Relaxed structures from a DFT study of S on Ir's site at the top of the slip by 1/6[11-2] on (111) in Ir (Fm-3m)

They can include metastable forms and reference structures, such as a clean host or a free molecule. Learned potentials proposed many of the starting structures, and made any amorphous part.

A guest at one site (Ir119S), relaxed in r2SCAN with the slip held:
120
Lattice="8.1569 -4.7094 0 0 9.4187 0 -0.571 1.2401 22.2693" pbc="T T T"
Ir 5.44 -1.573 1.074
Ir 1.36 0.786 1.075
Ir 4.083 0.782 1.063
Ir 6.801 0.784 1.075
Ir 0 3.139 1.068
Ir 2.719 3.138 1.069
Ir 5.435 3.136 1.073
Ir 1.36 5.505 1.058
Ir 4.075 5.493 1.075
Ir 6.794 5.491 1.067
Ir -0.002 7.852 1.079
Ir 2.721 7.851 1.078
Ir 1.359 3.933 3.237
Ir 4.08 -0.78 3.294
Ir 6.811 -0.804 3.292
Ir 0.004 1.565 3.286
Ir 2.715 1.566 3.283
Ir 5.44 1.57 3.293
Ir 4.065 3.906 3.293
Ir 6.796 3.93 3.294
Ir 0.001 6.281 3.297
Ir 2.718 6.279 3.296
Ir 5.437 6.279 3.292
Ir 1.359 8.659 3.306
Ir 6.771 -2.41 5.493
Ir 2.728 -0.044 5.507
Ir 5.451 -0.02 5.514
Ir 4.101 2.298 5.493
Ir 6.801 2.324 5.522
Ir -0.001 4.671 5.502
Ir 2.723 4.674 5.502
Ir 5.424 4.687 5.512
Ir 1.358 7.046 5.518
Ir 4.075 7.036 5.517
Ir -0.007 9.376 5.507
S 1.361 2.749 5.93
Ir 5.437 -1.568 7.736
Ir 1.357 0.751 7.73
Ir 4.068 0.781 7.714
Ir 6.791 0.79 7.748
Ir 5.44 3.141 7.737
Ir 1.36 5.514 7.749
Ir 4.088 5.503 7.745
Ir 6.808 5.489 7.713
Ir 0 7.85 7.736
Ir 2.72 7.85 7.734
Ir -0.025 3.143 7.766
Ir 2.739 3.142 7.767
Ir 4.074 -0.785 9.936
Ir -0.006 1.569 9.942
Ir 2.72 1.569 9.941
Ir 5.435 1.572 9.942
Ir 6.8 3.923 9.937
Ir -0.001 6.272 9.949
Ir 2.722 6.274 9.942
Ir 5.441 6.279 9.934
Ir 6.775 -0.782 9.972
Ir 1.359 3.928 9.966
Ir 4.096 3.933 9.972
Ir 1.369 8.634 9.954
Ir 4.868 -1.901 12.26
Ir 7.589 -1.9 12.268
Ir 0.789 0.455 12.265
Ir 3.511 0.456 12.263
Ir 6.225 0.459 12.277
Ir 2.149 2.809 12.268
Ir 4.869 2.809 12.273
Ir 7.584 2.81 12.267
Ir 0.787 5.163 12.271
Ir 3.506 5.165 12.273
Ir 6.227 5.164 12.26
Ir 2.142 7.521 12.257
Ir 7.585 -3.47 14.468
Ir 3.507 -1.115 14.464
Ir 6.225 -1.116 14.471
Ir 2.149 1.24 14.469
Ir 4.867 1.239 14.473
Ir 7.585 1.241 14.472
Ir 0.791 3.595 14.473
Ir 3.509 3.594 14.472
Ir 6.228 3.597 14.47
Ir 2.147 5.95 14.47
Ir 4.866 5.949 14.47
Ir 0.789 8.304 14.472
Ir 6.226 -2.684 16.684
Ir 2.149 -0.33 16.686
Ir 4.866 -0.33 16.687
Ir 7.588 -0.331 16.683
Ir 0.788 2.024 16.683
Ir 3.507 2.026 16.686
Ir 6.226 2.026 16.686
Ir 2.147 4.379 16.685
Ir 4.867 4.38 16.687
Ir 7.586 4.381 16.687
Ir 0.788 6.735 16.686
Ir 3.507 6.736 16.683
Ir 4.865 -1.901 18.906
Ir 7.586 -1.9 18.904
Ir 0.789 0.455 18.905
Ir 3.509 0.455 18.906
Ir 6.225 0.455 18.905
Ir 2.148 2.81 18.904
Ir 4.869 2.809 18.905
Ir 7.586 2.811 18.905
Ir 0.789 5.165 18.904
Ir 3.508 5.165 18.906
Ir 6.225 5.164 18.905
Ir 2.148 7.52 18.905
Ir 7.587 -3.47 21.119
Ir 3.507 -1.115 21.124
Ir 6.227 -1.115 21.119
Ir 2.147 1.239 21.119
Ir 4.863 1.243 21.133
Ir 7.586 1.24 21.116
Ir 0.788 3.594 21.125
Ir 3.507 3.596 21.118
Ir 6.226 3.594 21.125
Ir 2.147 5.948 21.117
Ir 4.872 5.953 21.133
Ir 0.788 8.303 21.132

A guest at one site (Ir119S), relaxed in r2SCAN with the slip held:
120
Lattice="8.1569 -4.7094 0 0 9.4187 0 -0.571 1.2401 22.2693" pbc="T T T"
Ir 2.719 3.146 1.017
Ir 5.44 -1.565 1.072
Ir 1.363 0.779 1.063
Ir 4.074 0.781 1.064
Ir 6.799 0.784 1.07
Ir 0.014 3.121 1.071
Ir 5.425 3.12 1.072
Ir 1.361 5.496 1.075
Ir 4.077 5.495 1.075
Ir 6.795 5.495 1.071
Ir -0.001 7.854 1.073
Ir 2.72 7.877 1.085
Ir 4.087 -0.832 3.287
Ir 6.81 -0.806 3.289
Ir -0.024 1.51 3.269
Ir 5.464 1.509 3.269
Ir 1.353 3.888 3.279
Ir 4.085 3.886 3.28
Ir 6.786 3.903 3.29
Ir 0.003 6.249 3.296
Ir 5.436 6.246 3.296
Ir 2.719 6.261 3.295
Ir 1.352 8.587 3.285
S 2.713 1.985 3.692
Ir 6.799 -2.353 5.521
Ir 2.72 -0.039 5.518
Ir 5.426 -0.004 5.497
Ir 1.337 2.357 5.545
Ir 4.102 2.356 5.542
Ir 6.795 2.356 5.52
Ir -0.008 4.718 5.528
Ir 2.719 4.73 5.529
Ir 5.445 4.717 5.528
Ir 1.357 7.067 5.517
Ir 4.081 7.065 5.517
Ir 0.011 9.415 5.497
Ir 5.436 -1.571 7.734
Ir 1.357 0.786 7.734
Ir 4.082 0.785 7.736
Ir 6.795 0.785 7.734
Ir 1.358 5.491 7.737
Ir 4.08 5.49 7.736
Ir 6.8 5.493 7.734
Ir 0.002 7.847 7.734
Ir 2.717 7.842 7.747
Ir -0.011 3.147 7.76
Ir 2.719 3.143 7.756
Ir 5.45 3.148 7.759
Ir 4.076 -0.787 9.942
Ir 6.793 -0.781 9.949
Ir 0.002 1.565 9.943
Ir 2.72 1.568 9.942
Ir 5.438 1.567 9.943
Ir 1.36 3.926 9.945
Ir 4.079 3.924 9.945
Ir 6.797 3.925 9.947
Ir -0.001 6.279 9.944
Ir 2.718 6.284 9.932
Ir 5.443 6.281 9.943
Ir 1.358 8.635 9.942
Ir 4.867 -1.9 12.262
Ir 7.586 -1.899 12.265
Ir 0.788 0.454 12.262
Ir 3.508 0.455 12.263
Ir 6.226 0.455 12.265
Ir 2.146 2.807 12.264
Ir 4.868 2.811 12.263
Ir 7.586 2.809 12.265
Ir 0.788 5.166 12.263
Ir 3.508 5.165 12.26
Ir 6.225 5.165 12.267
Ir 2.148 7.521 12.265
Ir 7.585 -3.469 14.468
Ir 3.507 -1.115 14.468
Ir 6.227 -1.114 14.469
Ir 2.148 1.241 14.465
Ir 4.866 1.241 14.468
Ir 7.586 1.241 14.467
Ir 0.791 3.594 14.464
Ir 3.506 3.594 14.464
Ir 6.228 3.594 14.469
Ir 2.148 5.949 14.465
Ir 4.867 5.951 14.467
Ir 0.789 8.304 14.469
Ir 6.225 -2.685 16.682
Ir 2.148 -0.33 16.682
Ir 4.868 -0.329 16.682
Ir 7.585 -0.33 16.683
Ir 0.789 2.024 16.681
Ir 3.507 2.025 16.681
Ir 6.228 2.024 16.682
Ir 2.148 4.38 16.679
Ir 4.867 4.379 16.682
Ir 7.585 4.38 16.682
Ir 0.789 6.735 16.683
Ir 3.508 6.735 16.682
Ir 4.866 -1.9 18.902
Ir 7.587 -1.9 18.898
Ir 0.79 0.454 18.898
Ir 3.506 0.455 18.898
Ir 6.222 0.458 18.912
Ir 2.148 2.81 18.903
Ir 4.866 2.81 18.898
Ir 7.586 2.809 18.903
Ir 0.79 5.164 18.895
Ir 3.507 5.164 18.895
Ir 6.231 5.168 18.912
Ir 2.148 7.518 18.91
Ir 7.581 -3.473 21.112
Ir 3.509 -1.112 21.126
Ir 6.229 -1.119 21.121
Ir 2.148 1.241 21.122
Ir 4.872 1.237 21.111
Ir 7.59 1.239 21.122
Ir 0.789 3.594 21.116
Ir 3.507 3.593 21.117
Ir 6.224 3.592 21.121
Ir 4.863 5.948 21.123
Ir 2.149 5.961 21.106
Ir 0.786 8.307 21.127

A guest at one site (Ir119S), relaxed in r2SCAN with the slip held:
120
Lattice="8.1569 -4.7094 0 0 9.4187 0 -0.571 1.2401 22.2693" pbc="T T T"
S 1.002 0.988 0.669
Ir 5.454 -1.579 1.072
Ir 4.123 0.768 1.081
Ir 6.823 0.767 1.071
Ir 0.034 3.125 1.088
Ir 2.782 3.13 1.097
Ir 5.464 3.14 1.077
Ir 1.371 5.473 1.076
Ir 4.106 5.481 1.071
Ir 6.828 5.472 1.089
Ir 0.04 7.801 1.097
Ir 2.757 7.819 1.083
Ir 4.054 -0.771 3.282
Ir 6.795 -0.784 3.292
Ir 2.722 1.566 3.304
Ir 5.434 1.573 3.295
Ir 1.368 3.904 3.295
Ir 4.079 3.925 3.297
Ir 6.82 3.927 3.296
Ir 0 6.279 3.295
Ir 2.715 6.28 3.294
Ir 5.437 6.282 3.292
Ir 1.364 8.633 3.304
Ir -0.004 1.571 3.351
Ir 6.786 -2.349 5.531
Ir 2.72 0 5.515
Ir 5.437 0.003 5.513
Ir 1.361 2.353 5.521
Ir 4.082 2.358 5.526
Ir 6.801 2.355 5.517
Ir -0.001 4.705 5.515
Ir 2.721 4.706 5.516
Ir 5.441 4.713 5.516
Ir 1.36 7.059 5.525
Ir 4.075 7.063 5.512
Ir 0.002 9.418 5.522
Ir 5.44 -1.57 7.725
Ir 1.361 0.784 7.732
Ir 4.079 0.783 7.737
Ir 6.797 0.785 7.733
Ir 0.001 3.139 7.738
Ir 2.718 3.139 7.738
Ir 5.432 3.137 7.723
Ir 1.36 5.499 7.722
Ir 4.078 5.494 7.733
Ir 6.798 5.494 7.739
Ir 0 7.85 7.738
Ir 2.719 7.85 7.736
Ir 4.076 -0.788 9.938
Ir 6.797 -0.785 9.937
Ir 0.001 1.571 9.936
Ir 2.719 1.57 9.937
Ir 5.439 1.571 9.936
Ir 1.358 3.925 9.936
Ir 4.08 3.924 9.937
Ir 6.798 3.925 9.935
Ir 0.001 6.277 9.936
Ir 2.72 6.279 9.934
Ir 5.438 6.28 9.936
Ir 1.359 8.634 9.936
Ir 4.868 -1.9 12.257
Ir 7.587 -1.901 12.255
Ir 0.789 0.455 12.257
Ir 3.508 0.457 12.259
Ir 6.225 0.456 12.257
Ir 2.149 2.808 12.26
Ir 4.867 2.809 12.257
Ir 7.587 2.81 12.256
Ir 0.787 5.165 12.255
Ir 3.507 5.164 12.255
Ir 6.224 5.165 12.256
Ir 2.147 7.52 12.257
Ir 7.586 -3.469 14.459
Ir 3.509 -1.115 14.461
Ir 6.225 -1.114 14.462
Ir 2.148 1.241 14.46
Ir 4.869 1.24 14.462
Ir 7.585 1.239 14.46
Ir 0.788 3.595 14.459
Ir 3.509 3.595 14.464
Ir 6.227 3.595 14.458
Ir 2.148 5.948 14.457
Ir 4.866 5.95 14.46
Ir 0.788 8.303 14.461
Ir 6.228 -2.685 16.673
Ir 2.147 -0.329 16.676
Ir 4.862 -0.327 16.684
Ir 7.588 -0.331 16.672
Ir 0.791 2.023 16.676
Ir 3.508 2.026 16.676
Ir 6.227 2.025 16.676
Ir 2.149 4.379 16.676
Ir 4.864 4.376 16.67
Ir 7.587 4.378 16.675
Ir 0.79 6.74 16.671
Ir 3.506 6.733 16.674
Ir 4.87 -1.904 18.898
Ir 7.583 -1.897 18.878
Ir 0.785 0.453 18.899
Ir 3.513 0.452 18.886
Ir 6.231 0.454 18.899
Ir 2.149 2.814 18.9
Ir 4.867 2.808 18.9
Ir 7.588 2.812 18.902
Ir 0.787 5.178 18.876
Ir 3.507 5.162 18.902
Ir 6.214 5.158 18.875
Ir 2.15 7.52 18.901
Ir 7.572 -3.49 21.094
Ir 3.506 -1.116 21.121
Ir 6.209 -1.105 21.108
Ir 2.179 1.223 21.121
Ir 4.866 1.242 21.121
Ir 7.582 1.252 21.11
Ir 0.799 3.618 21.095
Ir 3.507 3.582 21.142
Ir 6.226 3.597 21.117
Ir 2.147 5.948 21.118
Ir 4.854 5.947 21.109
Ir 0.799 8.311 21.142
